Relaxed surfaces of MgZr3C2N2 (R-3m)

Miller indices refer to the conventional cell with roughly a = 3.3 Å, c = 31.7 Å. A slab's termination, or an adsorbate's site, needn't be the most stable one. Unless it was free, the lattice is the bulk crystal's, which may come from another functional.

A (01-18) slab (10 C, 5 Mg, 10 N and 15 Zr atoms), relaxed in r2SCAN:
40
Lattice="3.2756 0 0 0 13.0229 0 0 0 24.374" pbc="T T F"
C 1.638 7.968 7.543
Zr 0 6.298 7.602
Zr 0 9.685 7.584
C 1.638 11.302 7.599
Zr 0 0.027 7.73
N 1.638 1.459 7.669
Mg 0 3.041 7.723
N 1.638 4.753 7.659
Zr 1.638 4.631 9.835
C 0 6.323 9.82
C 0 9.681 9.842
N 0 12.892 9.848
Mg 1.638 1.481 9.929
Zr 1.638 8.001 9.855
Zr 1.638 11.33 9.925
N 0 3.109 9.955
N 1.638 11.239 12.145
N 1.638 1.465 12.229
Zr 0 3.013 12.157
C 1.638 4.687 12.196
Zr 0 6.352 12.187
C 1.638 8.017 12.178
Zr 0 9.69 12.217
Mg 0 12.863 12.187
Zr 1.638 1.373 14.449
N 0 9.595 14.419
Mg 1.638 11.223 14.445
C 0 3.022 14.532
Zr 1.638 4.703 14.519
Zr 1.638 8.073 14.539
N 0 12.835 14.526
C 0 6.38 14.554
Zr 0 12.677 16.644
N 1.638 7.951 16.715
Mg 0 9.663 16.651
N 1.638 11.245 16.705
C 1.638 1.402 16.775
Zr 0 3.019 16.79
C 1.638 4.736 16.831
Zr 0 6.406 16.772

A (0 1 -1 11) slab (24 C, 12 Mg, 24 N and 36 Zr atoms), relaxed in r2SCAN:
96
Lattice="6.5512 0 0 1.6378 14.8513 0 0 0 27.1489" pbc="T T F"
Mg 6.557 0.383 7.652
N 1.553 1.73 7.811
N 5.001 1.729 7.823
Zr 3.277 3.104 7.991
Zr 6.553 3.257 8.024
C 1.653 4.845 8.247
C 4.899 4.848 8.224
Zr 3.276 6.485 8.531
Zr 6.552 6.508 8.549
C 1.638 8.094 8.806
C 4.914 8.089 8.824
Zr 3.274 9.767 9.216
Zr 6.554 9.772 9.216
N 1.638 11.194 9.377
N 4.914 11.204 9.378
N 1.639 14.396 9.634
Mg 3.293 12.717 9.688
Mg 6.535 12.72 9.691
Zr 1.678 1.087 9.908
Zr 4.875 1.084 9.897
N 4.921 14.4 9.901
C 3.277 2.773 10.172
C 6.554 2.815 10.224
Zr 1.641 4.457 10.507
Zr 4.911 4.454 10.511
C 3.274 6.114 10.769
C 6.554 6.12 10.769
Zr 1.638 7.732 11.118
Zr 4.912 7.736 11.112
N 3.275 9.285 11.282
N 6.551 9.287 11.285
Mg 1.635 10.872 11.615
Mg 4.918 10.869 11.613
N 3.264 12.482 11.886
N 6.567 12.479 11.879
Zr 1.641 14.005 12.041
Zr 4.91 14.022 12.02
C 1.632 0.805 12.257
C 4.92 0.805 12.286
Zr 3.275 2.443 12.543
Zr 6.552 2.434 12.502
C 1.641 4.095 12.827
C 4.908 4.107 12.781
Zr 3.279 5.741 13.105
Zr 6.547 5.746 13.107
N 1.635 7.29 13.28
N 4.914 7.285 13.29
Mg 3.274 8.891 13.575
Mg 6.552 8.891 13.574
N 1.641 10.491 13.869
N 4.913 10.497 13.859
Zr 3.28 12.036 14.042
Zr 6.548 12.041 14.044
C 1.635 13.687 14.322
C 4.919 13.674 14.368
Zr 1.637 0.497 14.647
Zr 4.914 0.488 14.605
C 3.269 2.126 14.863
C 6.557 2.126 14.892
Zr 1.634 3.777 15.108
Zr 4.917 3.76 15.129
N 3.26 5.303 15.27
N 6.563 5.299 15.262
Mg 1.64 6.91 15.534
Mg 4.909 6.913 15.536
N 3.276 8.495 15.864
N 6.551 8.497 15.867
Zr 4.914 10.046 16.037
Zr 1.638 10.05 16.031
C 3.273 11.662 16.38
C 6.553 11.668 16.38
Zr 1.635 13.325 16.642
Zr 4.915 13.328 16.638
C 1.635 0.116 16.924
C 4.912 0.157 16.977
Zr 6.511 1.843 17.241
N 4.906 3.382 17.248
Zr 3.314 1.847 17.252
N 1.636 3.386 17.515
Mg 3.292 5.062 17.458
Mg 6.534 5.065 17.46
N 1.637 6.588 17.772
N 4.913 6.578 17.771
Zr 3.273 8.01 17.933
Zr 6.553 8.015 17.933
C 1.638 9.688 18.343
C 4.913 9.693 18.325
Zr 3.275 11.274 18.6
Zr 6.551 11.297 18.617
C 1.622 12.937 18.902
C 4.928 12.934 18.925
Zr 3.273 14.525 19.125
Zr 6.549 14.678 19.158
N 3.188 1.202 19.326
N 6.636 1.2 19.338
Mg 1.632 2.547 19.497
